Relaxed structures from a DFT study of one Li atom on free-standing monolayer 1H-MoS2 with a 21.8° tilt boundary of pentagons and heptagons, with S-S bonds

They can include metastable forms and reference structures, such as a clean host or a free molecule. Learned potentials proposed many of the starting structures, and made any amorphous part.

A slab (LiMo40S80, net moment 1 μB), relaxed in r2SCAN+rVV10:
121
Lattice="16.932 0 0 0 20.971 0 0 0 17" pbc="T T F"
S 6.637 1.048 6.291
S 15.1 1.048 6.3
S 4.193 3.062 6.336
S 12.661 3.056 6.332
S 2.357 8.203 6.324
S 10.823 8.203 6.318
S 5.452 9.043 6.284
S 13.921 9.041 6.285
S 5.452 11.928 6.285
S 13.921 11.931 6.287
S 2.356 12.769 6.326
S 10.822 12.769 6.32
S 4.191 17.907 6.339
S 12.659 17.914 6.334
S 6.636 19.919 6.292
S 15.099 19.921 6.302
S 3.726 -0.001 6.352
S 12.187 -0.001 6.356
S 1.23 1.78 6.437
S 9.692 1.776 6.411
S 7.265 4.024 6.357
S 15.734 4.021 6.368
S 1.795 5.012 6.365
S 10.256 5.012 6.353
S 4.801 6.068 6.364
S 13.269 6.065 6.363
S 7.914 7.181 6.37
S 16.384 7.177 6.378
S 8.396 10.486 6.385
S 16.865 10.486 6.39
S 7.913 13.79 6.373
S 16.383 13.794 6.381
S 4.8 14.902 6.367
S 13.267 14.906 6.366
S 1.794 15.959 6.368
S 10.255 15.959 6.357
S 7.263 16.944 6.359
S 15.733 16.949 6.371
S 1.23 19.191 6.439
S 9.69 19.196 6.414
Mo 1.991 0 7.937
Mo 10.437 0.002 7.929
Mo 4.817 1.418 7.93
Mo 13.274 1.418 7.932
Mo 7.898 2.304 7.921
Mo 16.356 2.31 7.935
Mo 2.421 3.298 7.936
Mo 10.875 3.287 7.919
Mo 5.431 4.373 7.918
Mo 13.892 4.37 7.92
Mo 0.018 5.412 7.92
Mo 8.48 5.414 7.908
Mo 2.973 6.412 7.913
Mo 11.435 6.409 7.905
Mo 6.082 7.395 7.902
Mo 14.548 7.392 7.904
Mo 0.601 8.671 7.903
Mo 9.066 8.671 7.897
Mo 3.749 9.326 7.898
Mo 12.212 9.326 7.894
Mo 6.489 10.485 7.896
Mo 14.954 10.485 7.899
Mo 3.749 11.644 7.899
Mo 12.212 11.645 7.896
Mo 0.6 12.3 7.905
Mo 9.066 12.3 7.899
Mo 6.082 13.575 7.905
Mo 14.547 13.579 7.907
Mo 2.972 14.558 7.916
Mo 11.435 14.562 7.908
Mo 0.017 15.558 7.923
Mo 8.48 15.556 7.912
Mo 5.43 16.597 7.922
Mo 13.89 16.601 7.923
Mo 2.42 17.673 7.939
Mo 10.874 17.685 7.922
Mo 7.895 18.664 7.923
Mo 16.355 18.66 7.937
Mo 4.816 19.551 7.931
Mo 13.274 19.552 7.933
S 9.69 1.786 9.434
S 7.915 7.191 9.433
S 16.379 7.192 9.439
S 8.396 10.485 9.408
S 16.859 10.485 9.413
S 7.915 13.779 9.436
S 16.378 13.778 9.442
S 9.688 19.188 9.436
S 3.74 0.001 9.513
S 12.177 0.001 9.508
S 1.234 1.796 9.455
S 4.212 3.075 9.519
S 12.653 3.073 9.515
S 7.271 4.035 9.473
S 15.726 4.041 9.484
S 1.795 5.037 9.481
S 10.254 5.027 9.467
S 4.807 6.083 9.457
S 13.263 6.081 9.455
S 2.358 8.217 9.484
S 10.822 8.213 9.477
S 5.453 9.048 9.512
S 13.915 9.047 9.511
S 5.453 11.92 9.514
S 13.915 11.922 9.513
S 2.358 12.752 9.486
S 10.821 12.757 9.48
S 4.806 14.887 9.46
S 13.263 14.89 9.458
S 1.794 15.934 9.484
S 10.253 15.945 9.471
S 7.269 16.934 9.477
S 15.725 16.93 9.488
S 4.21 17.896 9.522
S 12.652 17.899 9.518
S 1.233 19.176 9.457
S 6.647 1.05 9.559
S 15.094 1.07 9.585
S 6.645 19.919 9.56
S 15.093 19.902 9.586
Li 0.207 0.001 10.716

A slab (LiMo40S80, net moment 1 μB), relaxed in r2SCAN+rVV10:
121
Lattice="16.932 0 0 0 20.971 0 0 0 17" pbc="T T F"
S 6.642 1.048 6.145
S 15.1 19.917 6.147
S 3.722 0.006 6.209
S 12.191 0.002 6.209
S 15.113 1.045 6.154
S 4.202 3.064 6.189
S 12.669 3.058 6.189
S 7.271 4.025 6.217
S 15.74 4.023 6.223
S 1.798 5.02 6.22
S 10.261 5.014 6.215
S 4.806 6.071 6.227
S 13.272 6.068 6.227
S 7.917 7.182 6.239
S 16.384 7.181 6.242
S 2.358 8.207 6.191
S 10.825 8.205 6.191
S 5.454 9.043 6.157
S 13.92 9.045 6.157
S 5.451 11.926 6.16
S 13.917 11.93 6.161
S 2.357 12.762 6.198
S 10.818 12.767 6.196
S 7.91 13.787 6.245
S 4.798 14.897 6.236
S 13.259 14.901 6.239
S 1.791 15.947 6.23
S 10.248 15.958 6.226
S 7.258 16.941 6.223
S 15.726 16.935 6.242
S 4.188 17.906 6.196
S 12.652 17.906 6.194
S 6.631 19.919 6.15
S 1.239 1.788 6.277
S 9.698 1.778 6.267
S 8.395 10.485 6.259
S 16.863 10.484 6.262
S 16.382 13.785 6.252
S 1.227 19.201 6.296
S 9.686 19.196 6.274
Mo 1.984 0.026 7.795
Mo 10.441 0.006 7.784
Mo 4.821 1.419 7.784
Mo 13.285 1.415 7.787
Mo 7.903 2.302 7.777
Mo 16.376 2.306 7.788
Mo 2.422 3.296 7.785
Mo 10.881 3.286 7.777
Mo 5.435 4.372 7.776
Mo 13.9 4.369 7.777
Mo 0.022 5.413 7.777
Mo 8.485 5.411 7.772
Mo 2.976 6.412 7.775
Mo 11.44 6.406 7.771
Mo 6.085 7.394 7.771
Mo 14.55 7.392 7.771
Mo 0.602 8.668 7.772
Mo 9.067 8.67 7.77
Mo 3.749 9.325 7.771
Mo 12.214 9.325 7.769
Mo 6.488 10.484 7.771
Mo 14.954 10.486 7.772
Mo 3.747 11.64 7.774
Mo 12.21 11.646 7.772
Mo 0.603 12.293 7.778
Mo 9.062 12.298 7.774
Mo 6.079 13.573 7.777
Mo 14.545 13.579 7.78
Mo 2.971 14.554 7.787
Mo 11.427 14.562 7.781
Mo 0.024 15.546 7.791
Mo 8.473 15.558 7.78
Mo 5.425 16.598 7.784
Mo 13.875 16.598 7.791
Mo 2.413 17.67 7.792
Mo 10.868 17.688 7.787
Mo 7.89 18.664 7.783
Mo 16.355 18.664 7.786
Mo 13.272 19.549 7.786
Mo 4.808 19.554 7.787
S 1.24 1.802 9.303
S 9.696 1.786 9.292
S 7.273 4.03 9.333
S 15.737 4.036 9.339
S 1.798 5.029 9.337
S 10.259 5.02 9.33
S 4.808 6.076 9.32
S 13.27 6.074 9.319
S 7.918 7.184 9.302
S 16.381 7.186 9.305
S 10.825 8.207 9.348
S 8.395 10.482 9.284
S 16.86 10.479 9.286
S 7.911 13.781 9.308
S 16.381 13.77 9.313
S 4.805 14.89 9.329
S 13.252 14.888 9.328
S 1.796 15.938 9.349
S 10.245 15.951 9.339
S 7.261 16.939 9.341
S 1.244 19.196 9.301
S 9.683 19.198 9.294
S 3.735 0.012 9.368
S 12.184 0.004 9.363
S 6.649 1.051 9.415
S 15.111 1.096 9.45
S 4.208 3.071 9.373
S 12.663 3.068 9.371
S 2.359 8.211 9.353
S 5.454 9.043 9.384
S 13.917 9.044 9.383
S 5.452 11.92 9.388
S 13.913 11.922 9.388
S 2.358 12.749 9.361
S 10.817 12.758 9.354
S 15.72 16.916 9.351
S 4.199 17.902 9.379
S 12.646 17.909 9.381
S 6.637 19.921 9.416
S 15.096 19.964 9.386
Li 16.459 18.622 10.855

A slab (LiMo40S80, net moment 1 μB), relaxed in r2SCAN+rVV10:
121
Lattice="16.932 0 0 0 20.971 0 0 0 17" pbc="T T F"
S 12.186 0 6.233
S 6.642 1.049 6.182
S 15.102 1.049 6.179
S 4.198 3.061 6.231
S 12.663 3.062 6.216
S 10.258 5.019 6.246
S 2.358 8.202 6.227
S 10.822 8.209 6.217
S 5.452 9.044 6.187
S 13.921 9.043 6.188
S 5.45 11.927 6.189
S 13.92 11.929 6.189
S 2.356 12.769 6.229
S 10.821 12.763 6.219
S 10.256 15.952 6.249
S 4.196 17.909 6.232
S 12.66 17.909 6.218
S 6.64 19.918 6.182
S 15.101 19.921 6.179
S 3.734 -0.001 6.25
S 1.228 1.776 6.323
S 9.695 1.781 6.298
S 7.266 4.028 6.251
S 15.732 4.024 6.256
S 1.795 5.009 6.26
S 4.802 6.07 6.263
S 13.269 6.071 6.258
S 7.915 7.184 6.27
S 16.384 7.179 6.276
S 8.394 10.486 6.287
S 16.864 10.486 6.293
S 7.913 13.786 6.272
S 16.382 13.792 6.279
S 4.8 14.9 6.266
S 13.267 14.9 6.261
S 1.793 15.961 6.263
S 7.264 16.94 6.253
S 15.73 16.946 6.258
S 1.226 19.194 6.324
S 9.692 19.191 6.3
Mo 1.986 0 7.823
Mo 10.44 0.002 7.81
Mo 4.825 1.423 7.826
Mo 13.276 1.416 7.812
Mo 7.902 2.306 7.811
Mo 16.349 2.306 7.82
Mo 2.421 3.29 7.827
Mo 10.879 3.29 7.807
Mo 5.433 4.374 7.815
Mo 13.891 4.371 7.809
Mo 0.016 5.409 7.813
Mo 8.484 5.416 7.804
Mo 2.972 6.407 7.811
Mo 11.436 6.413 7.801
Mo 6.084 7.395 7.803
Mo 14.549 7.393 7.803
Mo 0.6 8.67 7.805
Mo 9.067 8.672 7.799
Mo 3.75 9.324 7.802
Mo 12.212 9.328 7.798
Mo 6.488 10.485 7.8
Mo 14.954 10.485 7.802
Mo 3.748 11.646 7.803
Mo 12.211 11.643 7.799
Mo 0.599 12.3 7.807
Mo 9.066 12.298 7.801
Mo 6.082 13.575 7.806
Mo 14.547 13.578 7.806
Mo 2.97 14.563 7.814
Mo 11.434 14.558 7.804
Mo 0.014 15.562 7.816
Mo 8.482 15.555 7.807
Mo 5.431 16.596 7.818
Mo 13.889 16.6 7.812
Mo 2.419 17.681 7.829
Mo 10.877 17.682 7.809
Mo 7.899 18.662 7.813
Mo 16.347 18.665 7.822
Mo 4.824 19.547 7.826
Mo 13.275 19.554 7.813
S 1.214 1.79 9.339
S 9.699 1.786 9.32
S 13.265 6.078 9.35
S 7.917 7.189 9.333
S 16.38 7.187 9.338
S 8.395 10.484 9.312
S 16.86 10.484 9.316
S 7.916 13.781 9.336
S 16.378 13.784 9.34
S 1.213 19.182 9.34
S 9.696 19.189 9.321
S 3.755 0 9.403
S 12.181 0.001 9.39
S 4.21 3.075 9.414
S 12.658 3.067 9.402
S 7.275 4.034 9.368
S 15.722 4.036 9.372
S 1.793 5.027 9.374
S 10.259 5.025 9.361
S 4.807 6.081 9.355
S 2.358 8.212 9.384
S 10.822 8.213 9.38
S 5.453 9.047 9.415
S 13.916 9.045 9.413
S 5.452 11.922 9.417
S 13.915 11.924 9.414
S 2.357 12.757 9.387
S 10.821 12.757 9.382
S 4.805 14.889 9.358
S 13.263 14.893 9.353
S 1.791 15.944 9.377
S 10.257 15.947 9.364
S 7.273 16.935 9.371
S 15.721 16.935 9.375
S 4.208 17.895 9.416
S 12.656 17.905 9.404
S 6.66 1.051 9.45
S 15.092 1.051 9.454
S 6.657 19.917 9.451
S 15.09 19.92 9.454
Li 1.813 0.001 10.821

A slab (LiMo40S80, net moment 1 μB), relaxed in r2SCAN+rVV10:
121
Lattice="16.932 0 0 0 20.971 0 0 0 17" pbc="T T F"
S 6.603 1.039 6.269
S 15.08 1.05 6.309
S 12.659 3.062 6.345
S 5.461 9.041 6.321
S 13.925 9.044 6.321
S 5.461 11.928 6.32
S 13.925 11.926 6.319
S 4.18 17.911 6.35
S 12.66 17.91 6.343
S 6.604 19.933 6.267
S 15.08 19.923 6.309
S 3.697 0.001 6.364
S 12.153 0 6.379
S 1.208 1.782 6.448
S 9.686 1.796 6.404
S 4.179 3.061 6.353
S 7.269 3.984 6.39
S 15.73 4.028 6.388
S 1.793 5.012 6.387
S 10.258 5.012 6.372
S 4.811 6.061 6.395
S 13.272 6.071 6.39
S 7.92 7.165 6.4
S 16.389 7.181 6.406
S 2.369 8.197 6.363
S 10.829 8.2 6.355
S 8.406 10.485 6.422
S 16.873 10.485 6.426
S 2.368 12.773 6.361
S 10.829 12.77 6.353
S 7.92 13.805 6.397
S 16.389 13.789 6.404
S 4.812 14.91 6.392
S 13.273 14.9 6.388
S 1.793 15.958 6.384
S 10.259 15.959 6.369
S 15.73 16.944 6.386
S 7.269 16.988 6.387
S 1.21 19.189 6.447
S 9.686 19.176 6.403
Mo 1.963 -0.001 7.946
Mo 10.367 0 7.936
Mo 4.8 1.412 7.941
Mo 13.258 1.42 7.941
Mo 7.925 2.236 7.933
Mo 16.337 2.309 7.949
Mo 10.871 3.282 7.935
Mo 5.429 4.351 7.94
Mo 13.888 4.371 7.941
Mo 0.019 5.412 7.945
Mo 8.486 5.388 7.933
Mo 2.98 6.394 7.943
Mo 11.438 6.396 7.934
Mo 6.092 7.382 7.935
Mo 14.553 7.39 7.936
Mo 0.606 8.667 7.938
Mo 9.069 8.659 7.931
Mo 3.762 9.32 7.935
Mo 12.222 9.32 7.931
Mo 6.499 10.485 7.932
Mo 14.961 10.485 7.934
Mo 3.762 11.65 7.934
Mo 12.222 11.65 7.93
Mo 0.607 12.304 7.936
Mo 9.069 12.312 7.93
Mo 6.093 13.588 7.932
Mo 14.554 13.581 7.934
Mo 2.98 14.576 7.94
Mo 11.439 14.574 7.931
Mo 0.02 15.558 7.942
Mo 8.487 15.582 7.93
Mo 5.43 16.619 7.936
Mo 13.888 16.6 7.938
Mo 10.871 17.689 7.933
Mo 7.925 18.734 7.931
Mo 16.338 18.663 7.948
Mo 4.801 19.558 7.939
Mo 13.258 19.551 7.94
Mo 2.406 3.291 7.954
Mo 2.407 17.679 7.952
S 8.407 10.486 9.439
S 16.869 10.486 9.446
S 3.711 -0.001 9.517
S 12.141 -0.001 9.5
S 1.212 1.79 9.47
S 9.684 1.798 9.463
S 4.198 3.063 9.536
S 12.65 3.069 9.532
S 7.275 3.984 9.479
S 15.721 4.039 9.504
S 1.793 5.026 9.507
S 10.256 5.015 9.494
S 4.818 6.065 9.482
S 13.267 6.076 9.482
S 7.922 7.166 9.465
S 16.385 7.188 9.473
S 2.369 8.205 9.514
S 10.828 8.202 9.508
S 5.464 9.043 9.546
S 13.921 9.047 9.547
S 5.464 11.929 9.544
S 13.92 11.925 9.545
S 2.37 12.767 9.512
S 10.828 12.769 9.506
S 7.922 13.805 9.463
S 16.385 13.784 9.471
S 4.819 14.906 9.479
S 13.267 14.895 9.48
S 1.793 15.944 9.504
S 10.256 15.956 9.492
S 15.722 16.932 9.501
S 7.275 16.986 9.476
S 4.199 17.907 9.533
S 12.651 17.901 9.53
S 1.213 19.178 9.469
S 9.684 19.172 9.462
S 6.613 1.038 9.602
S 15.07 1.069 9.597
S 6.612 19.932 9.6
S 15.072 19.902 9.596
Li 0.185 20.968 10.733

A slab (LiMo40S80, net moment 1 μB), relaxed in r2SCAN+rVV10:
121
Lattice="16.932 0 0 0 20.971 0 0 0 17" pbc="T T F"
S 3.778 0.001 6.901
S 12.221 0 6.922
S 6.672 1.048 6.869
S 15.117 1.117 6.87
S 4.21 3.067 6.91
S 12.678 3.08 6.907
S 7.28 4.027 6.94
S 15.729 4.113 6.926
S 1.801 5.037 6.945
S 10.264 5.027 6.943
S 13.262 6.097 6.947
S 2.358 8.218 6.912
S 10.812 8.218 6.91
S 5.453 9.046 6.881
S 13.908 9.053 6.88
S 5.451 11.925 6.882
S 13.906 11.917 6.88
S 2.356 12.753 6.912
S 10.81 12.753 6.911
S 13.259 14.873 6.948
S 1.797 15.935 6.946
S 10.261 15.945 6.944
S 7.276 16.941 6.94
S 15.724 16.856 6.926
S 4.205 17.903 6.91
S 12.674 17.89 6.908
S 6.668 19.918 6.868
S 15.115 19.851 6.871
S 1.248 1.787 7.012
S 9.723 1.782 6.99
S 4.812 6.075 6.951
S 7.914 7.185 6.961
S 16.38 7.218 6.96
S 8.391 10.485 6.979
S 16.856 10.485 6.978
S 7.911 13.786 6.962
S 16.377 13.752 6.961
S 4.808 14.895 6.952
S 1.243 19.188 7.013
S 9.718 19.192 6.992
Mo 2.074 0.003 8.502
Mo 10.477 0.004 8.501
Mo 4.842 1.417 8.5
Mo 13.293 1.432 8.501
Mo 7.925 2.307 8.499
Mo 16.34 2.426 8.501
Mo 2.427 3.303 8.5
Mo 10.897 3.298 8.499
Mo 5.442 4.373 8.498
Mo 13.901 4.412 8.499
Mo 8.484 5.417 8.497
Mo 0.019 5.463 8.498
Mo 2.98 6.428 8.497
Mo 11.433 6.431 8.496
Mo 6.086 7.4 8.495
Mo 14.545 7.417 8.496
Mo 0.602 8.685 8.496
Mo 9.061 8.671 8.495
Mo 3.743 9.333 8.494
Mo 12.199 9.334 8.494
Mo 6.489 10.485 8.495
Mo 14.949 10.485 8.495
Mo 3.741 11.637 8.495
Mo 12.197 11.636 8.495
Mo 0.6 12.285 8.497
Mo 9.059 12.3 8.495
Mo 6.083 13.57 8.497
Mo 14.542 13.553 8.497
Mo 2.977 14.543 8.497
Mo 11.43 14.539 8.497
Mo 0.015 15.507 8.499
Mo 8.481 15.553 8.498
Mo 5.439 16.597 8.499
Mo 13.897 16.558 8.5
Mo 2.423 17.67 8.5
Mo 10.894 17.675 8.5
Mo 16.335 18.542 8.501
Mo 7.92 18.66 8.5
Mo 13.29 19.538 8.501
Mo 4.838 19.553 8.5
Li 16.348 20.969 8.501
S 1.248 1.788 9.99
S 9.722 1.784 10.009
S 4.812 6.077 10.043
S 13.261 6.1 10.047
S 7.914 7.186 10.03
S 16.379 7.22 10.033
S 8.391 10.485 10.011
S 16.854 10.485 10.014
S 7.912 13.784 10.031
S 16.377 13.75 10.034
S 4.808 14.893 10.044
S 13.258 14.87 10.048
S 1.244 19.187 9.989
S 9.718 19.191 10.009
S 3.779 0.001 10.101
S 12.221 0.001 10.081
S 6.674 1.048 10.131
S 15.118 1.119 10.132
S 4.211 3.069 10.09
S 12.677 3.083 10.092
S 7.28 4.029 10.056
S 15.728 4.116 10.072
S 1.801 5.04 10.052
S 10.263 5.029 10.052
S 2.358 8.22 10.08
S 10.812 8.22 10.08
S 5.452 9.047 10.108
S 13.907 9.053 10.11
S 5.451 11.923 10.108
S 13.905 11.916 10.111
S 2.357 12.751 10.08
S 10.81 12.75 10.08
S 1.798 15.932 10.052
S 10.261 15.942 10.053
S 7.276 16.939 10.058
S 15.724 16.853 10.074
S 4.206 17.902 10.09
S 12.674 17.888 10.093
S 15.115 19.85 10.131
S 6.668 19.918 10.131
